Relaxed structures from a DFT study of SiHI2 adsorbed on Si-terminated tetragonal MoSi2(112) precovered with 12.1 O per nm²

They can include metastable forms and reference structures, such as a clean host or a free molecule. Learned potentials proposed many of the starting structures, and made any amorphous part.

A slab (HI2Mo24O15Si61), relaxed in rev-vdW-DF2 with the first 48 atoms held:
103
Lattice="12.8556 0 0 -3.222 9.6417 0 0 0 25" pbc="T T F"
Si 3.178 3.18 6
Si 9.606 3.18 6
Si -0.039 6.394 6
Si 6.389 6.394 6
Si 3.172 9.608 6
Si 9.6 9.608 6
Si 5.609 2.397 6.673
Si 12.036 2.397 6.673
Si 2.392 5.611 6.673
Si 8.82 5.611 6.673
Si -0.825 8.825 6.673
Si 5.603 8.825 6.673
Mo 1.581 1.583 7.321
Mo 8.009 1.583 7.321
Mo 4.793 4.797 7.321
Mo 11.22 4.797 7.321
Mo 1.576 8.011 7.321
Mo 8.004 8.011 7.321
Si 3.982 0.769 7.968
Si 10.41 0.769 7.968
Si 0.765 3.983 7.968
Si 7.193 3.983 7.968
Si 3.977 7.197 7.968
Si 10.404 7.197 7.968
Si 3.196 3.199 8.641
Si 9.624 3.199 8.641
Si -0.02 6.413 8.641
Si 6.407 6.413 8.641
Si 3.191 9.627 8.641
Si 9.619 9.627 8.641
Mo 5.597 2.385 9.289
Mo 12.024 2.385 9.289
Mo 2.38 5.599 9.289
Mo 8.808 5.599 9.289
Mo -0.836 8.813 9.289
Mo 5.591 8.813 9.289
Si 1.57 1.571 9.937
Si 7.997 1.571 9.937
Si 4.781 4.785 9.937
Si 11.209 4.785 9.937
Si 1.564 7.999 9.937
Si 7.992 7.999 9.937
Si 4 0.787 10.609
Si 10.428 0.787 10.609
Si 0.784 4.001 10.609
Si 7.212 4.001 10.609
Si 3.995 7.215 10.609
Si 10.423 7.215 10.609
Mo 3.2 3.195 11.186
Mo 9.609 3.192 11.206
Mo -0.025 6.428 11.194
Mo 6.399 6.414 11.185
Mo 9.616 9.624 11.213
Mo 3.192 9.624 11.254
Si 5.586 2.442 11.986
Si 11.995 2.39 12.046
Si 2.428 5.572 11.996
Si 8.784 5.627 11.983
Si 5.598 8.796 11.997
Si -0.833 8.809 12.128
Si 1.678 1.682 12.515
Si -1.535 4.875 12.498
Si 4.874 4.909 12.523
Si 1.633 8.078 12.53
Si 8.11 1.624 12.56
Si 8.085 8.062 12.551
Mo 0.827 3.994 13.1
Mo 7.209 4.014 13.097
Mo 10.402 7.187 13.146
Mo 10.412 0.724 13.201
Mo 4.048 0.805 13.182
Mo 3.958 7.238 13.191
Si 6.2 0.548 14.316
O 12.286 0.797 14.63
Si 2.219 5.831 14.566
O 9.119 4.004 14.701
O 0.508 5.519 14.699
Si -2.89 9.019 14.687
O 4.055 8.965 14.743
O 3.95 2.639 14.827
Si 10.012 2.588 14.837
O 5.682 7.044 14.796
Si 5.825 8.786 14.797
Si -0.016 2.447 14.921
Si 5.596 3.191 14.932
Si -0.213 9.098 14.934
Si 2.415 3.358 15.026
Si 6.595 5.599 14.978
Si 9.485 5.697 15.003
Si -0.87 6.488 15.007
O 6.327 1.758 15.468
O 11.426 2.987 15.615
O -1.646 9.557 15.637
O 8.018 6.066 15.731
O 0.08 7.687 15.742
O 2.796 4.811 15.764
O 1.298 2.528 15.969
O 5.759 4.5 15.971
O 10.839 5.768 16.023
Si 6.227 9.157 17.14
I 8.936 1.941 17.532
I 8.626 8.792 17.676
H 5.441 8.457 18.201

A slab (HI2Mo24O15Si61), relaxed in rev-vdW-DF2 with the first 48 atoms held:
103
Lattice="12.8556 0 0 -3.222 9.6417 0 0 0 25" pbc="T T F"
Si 3.178 3.18 6
Si 9.606 3.18 6
Si -0.039 6.394 6
Si 6.389 6.394 6
Si 3.172 9.608 6
Si 9.6 9.608 6
Si 5.609 2.397 6.673
Si 12.036 2.397 6.673
Si 2.392 5.611 6.673
Si 8.82 5.611 6.673
Si -0.825 8.825 6.673
Si 5.603 8.825 6.673
Mo 1.581 1.583 7.321
Mo 8.009 1.583 7.321
Mo 4.793 4.797 7.321
Mo 11.22 4.797 7.321
Mo 1.576 8.011 7.321
Mo 8.004 8.011 7.321
Si 3.982 0.769 7.968
Si 10.41 0.769 7.968
Si 0.765 3.983 7.968
Si 7.193 3.983 7.968
Si 3.977 7.197 7.968
Si 10.404 7.197 7.968
Si 3.196 3.199 8.641
Si 9.624 3.199 8.641
Si -0.02 6.413 8.641
Si 6.407 6.413 8.641
Si 3.191 9.627 8.641
Si 9.619 9.627 8.641
Mo 5.597 2.385 9.289
Mo 12.024 2.385 9.289
Mo 2.38 5.599 9.289
Mo 8.808 5.599 9.289
Mo -0.836 8.813 9.289
Mo 5.591 8.813 9.289
Si 1.57 1.571 9.937
Si 7.997 1.571 9.937
Si 4.781 4.785 9.937
Si 11.209 4.785 9.937
Si 1.564 7.999 9.937
Si 7.992 7.999 9.937
Si 4 0.787 10.609
Si 10.428 0.787 10.609
Si 0.784 4.001 10.609
Si 7.212 4.001 10.609
Si 3.995 7.215 10.609
Si 10.423 7.215 10.609
Mo 3.201 3.193 11.188
Mo 9.609 3.192 11.205
Mo -0.024 6.427 11.193
Mo 6.397 6.414 11.185
Mo 3.188 9.625 11.245
Mo 9.617 9.626 11.224
Si 5.59 2.437 11.991
Si 2.429 5.571 12
Si 8.781 5.623 11.981
Si 5.593 8.803 11.996
Si 11.993 2.393 12.051
Si -0.817 8.802 12.117
Si 1.677 1.682 12.52
Si -1.534 4.869 12.497
Si 4.874 4.908 12.526
Si 1.636 8.082 12.531
Si 8.076 8.065 12.548
Si 8.107 1.631 12.554
Mo 0.826 3.995 13.102
Mo 7.207 4.019 13.103
Mo 10.403 7.18 13.127
Mo 10.405 0.734 13.2
Mo 4.047 0.806 13.193
Mo 3.958 7.24 13.188
Si 6.178 0.551 14.354
Si -2.853 9.069 14.543
Si 2.218 5.84 14.579
O 12.243 0.786 14.679
O 9.099 4.02 14.72
O 0.506 5.53 14.699
O 4.05 8.975 14.727
O 3.95 2.65 14.836
O 5.676 7.051 14.766
Si 5.821 8.797 14.801
Si -0.031 2.45 14.927
Si 9.992 2.6 14.851
Si 5.596 3.204 14.944
Si 2.409 3.362 15.032
Si 6.597 5.619 14.982
Si 9.477 5.718 15.007
Si -0.875 6.498 15.004
Si -0.21 9.116 14.962
O 6.326 1.771 15.487
O 11.416 3.01 15.61
O -1.682 9.546 15.61
O 8.015 6.125 15.733
O 0.07 7.696 15.749
O 2.787 4.813 15.775
O 1.288 2.528 15.97
O 5.764 4.518 15.976
O 10.833 5.784 16.02
Si 6.111 9.086 17.156
I 8.995 1.915 17.548
H 7.446 8.796 17.759
I 4.396 7.799 18.344

A slab (HI2Mo24O15Si61), relaxed in rev-vdW-DF2 with the first 48 atoms held:
103
Lattice="12.8556 0 0 -3.222 9.6417 0 0 0 25" pbc="T T F"
Si 3.178 3.18 6
Si 9.606 3.18 6
Si -0.039 6.394 6
Si 6.389 6.394 6
Si 3.172 9.608 6
Si 9.6 9.608 6
Si 5.609 2.397 6.673
Si 12.036 2.397 6.673
Si 2.392 5.611 6.673
Si 8.82 5.611 6.673
Si -0.825 8.825 6.673
Si 5.603 8.825 6.673
Mo 1.581 1.583 7.321
Mo 8.009 1.583 7.321
Mo 4.793 4.797 7.321
Mo 11.22 4.797 7.321
Mo 1.576 8.011 7.321
Mo 8.004 8.011 7.321
Si 3.982 0.769 7.968
Si 10.41 0.769 7.968
Si 0.765 3.983 7.968
Si 7.193 3.983 7.968
Si 3.977 7.197 7.968
Si 10.404 7.197 7.968
Si 3.196 3.199 8.641
Si 9.624 3.199 8.641
Si -0.02 6.413 8.641
Si 6.407 6.413 8.641
Si 3.191 9.627 8.641
Si 9.619 9.627 8.641
Mo 5.597 2.385 9.289
Mo 12.024 2.385 9.289
Mo 2.38 5.599 9.289
Mo 8.808 5.599 9.289
Mo -0.836 8.813 9.289
Mo 5.591 8.813 9.289
Si 1.57 1.571 9.937
Si 7.997 1.571 9.937
Si 4.781 4.785 9.937
Si 11.209 4.785 9.937
Si 1.564 7.999 9.937
Si 7.992 7.999 9.937
Si 4 0.787 10.609
Si 10.428 0.787 10.609
Si 0.784 4.001 10.609
Si 7.212 4.001 10.609
Si 3.995 7.215 10.609
Si 10.423 7.215 10.609
Mo 3.203 3.196 11.19
Mo 9.618 3.19 11.204
Mo -0.019 6.422 11.191
Mo 6.392 6.414 11.19
Mo 3.189 9.618 11.221
Mo 9.608 9.626 11.211
Si 5.572 8.813 11.94
Si 12.021 2.386 12.02
Si 2.427 5.569 11.989
Si 8.78 5.611 11.987
Si 5.591 2.393 12.057
Si -0.811 8.807 12.196
Si 1.699 1.677 12.529
Si 8.099 1.651 12.526
Si -1.537 4.87 12.493
Si 4.871 4.906 12.528
Si 8.099 8.049 12.531
Si 1.628 8.111 12.546
Mo 0.826 3.993 13.103
Mo 7.201 4.025 13.111
Mo 10.398 7.171 13.103
Mo 10.423 0.73 13.202
Mo 3.946 7.257 13.206
Mo 4.045 0.805 13.252
Si 5.759 8.733 14.43
Si 6.042 0.472 14.622
O 12.315 0.773 14.613
Si 10.095 2.699 14.616
Si 2.204 5.855 14.572
Si -2.756 9.05 14.557
O 9.105 4.029 14.731
O 0.505 5.553 14.664
O 4.06 8.992 14.748
O 3.966 2.669 14.838
Si -0.008 2.429 14.929
O 5.667 7.08 14.873
Si 5.623 3.218 14.983
Si 2.422 3.378 15.037
Si 6.611 5.638 15.011
Si 9.494 5.743 15.01
Si -0.866 6.561 14.979
Si -0.051 9.349 15.546
O 6.332 1.789 15.586
O 11.401 2.963 15.597
O 8.036 6.133 15.739
O -1.724 9.509 15.728
O 2.785 4.839 15.767
O 0.071 7.691 15.753
O 1.309 2.523 15.972
O 5.768 4.549 15.995
O 10.858 5.804 15.995
Si 3.88 0.211 17.764
I 2.805 8.591 17.924
I 4.141 2.514 18.564
H -0.271 9.165 18.712

A slab (HI2Mo24O15Si61), relaxed in rev-vdW-DF2 with the first 48 atoms held:
103
Lattice="12.8556 0 0 -3.222 9.6417 0 0 0 25" pbc="T T F"
Si 3.178 3.18 6
Si 9.606 3.18 6
Si -0.039 6.394 6
Si 6.389 6.394 6
Si 3.172 9.608 6
Si 9.6 9.608 6
Si 5.609 2.397 6.673
Si 12.036 2.397 6.673
Si 2.392 5.611 6.673
Si 8.82 5.611 6.673
Si -0.825 8.825 6.673
Si 5.603 8.825 6.673
Mo 1.581 1.583 7.321
Mo 8.009 1.583 7.321
Mo 4.793 4.797 7.321
Mo 11.22 4.797 7.321
Mo 1.576 8.011 7.321
Mo 8.004 8.011 7.321
Si 3.982 0.769 7.968
Si 10.41 0.769 7.968
Si 0.765 3.983 7.968
Si 7.193 3.983 7.968
Si 3.977 7.197 7.968
Si 10.404 7.197 7.968
Si 3.196 3.199 8.641
Si 9.624 3.199 8.641
Si -0.02 6.413 8.641
Si 6.407 6.413 8.641
Si 3.191 9.627 8.641
Si 9.619 9.627 8.641
Mo 5.597 2.385 9.289
Mo 12.024 2.385 9.289
Mo 2.38 5.599 9.289
Mo 8.808 5.599 9.289
Mo -0.836 8.813 9.289
Mo 5.591 8.813 9.289
Si 1.57 1.571 9.937
Si 7.997 1.571 9.937
Si 4.781 4.785 9.937
Si 11.209 4.785 9.937
Si 1.564 7.999 9.937
Si 7.992 7.999 9.937
Si 4 0.787 10.609
Si 10.428 0.787 10.609
Si 0.784 4.001 10.609
Si 7.212 4.001 10.609
Si 3.995 7.215 10.609
Si 10.423 7.215 10.609
Mo 3.204 3.203 11.18
Mo 9.615 3.19 11.205
Mo -0.019 6.422 11.191
Mo 6.4 6.418 11.223
Mo 3.189 9.62 11.194
Mo 9.606 9.618 11.207
Si 5.611 2.363 11.976
Si 2.407 5.592 11.986
Si 8.812 5.593 12.007
Si 5.573 8.816 12.008
Si 12 2.375 12.059
Si -0.817 8.809 12.141
Si 1.73 1.646 12.489
Si 8.105 1.641 12.546
Si -1.502 4.846 12.49
Si 4.828 4.898 12.499
Si 1.646 8.104 12.549
Si 8.111 8.064 12.568
Mo 0.86 3.954 13.094
Mo 7.17 4.022 13.138
Mo 10.443 7.152 13.125
Mo 10.398 0.724 13.218
Mo 4.109 0.789 13.187
Mo 3.945 7.246 13.188
Si 5.593 2.673 14.497
Si 6.807 5.968 14.514
Si 2.252 5.779 14.554
O 12.465 0.737 14.664
O 9.104 3.983 14.73
O 0.545 5.437 14.688
Si -2.561 9.051 14.662
O 3.901 2.488 14.823
O 5.668 7.153 14.769
Si 5.738 8.928 14.847
O 3.988 8.963 14.819
Si 0.017 2.405 14.928
Si 10.008 2.568 14.866
Si 2.427 3.308 15.027
Si 9.538 5.661 14.95
Si -0.862 6.394 14.99
Si 5.831 0.27 15.068
Si 0.225 9.047 15.344
O 6.375 1.746 15.645
O 11.447 2.927 15.608
O 8.053 6.199 15.578
O -1.337 9.608 15.631
O 2.903 4.756 15.722
O 0.016 7.492 15.837
O 1.302 2.548 16.001
O 10.845 5.662 15.999
O 1.581 9.393 16.271
Si 6.234 9.206 17.19
I 8.999 2.006 17.577
I 8.601 8.797 17.775
H 5.398 8.525 18.227
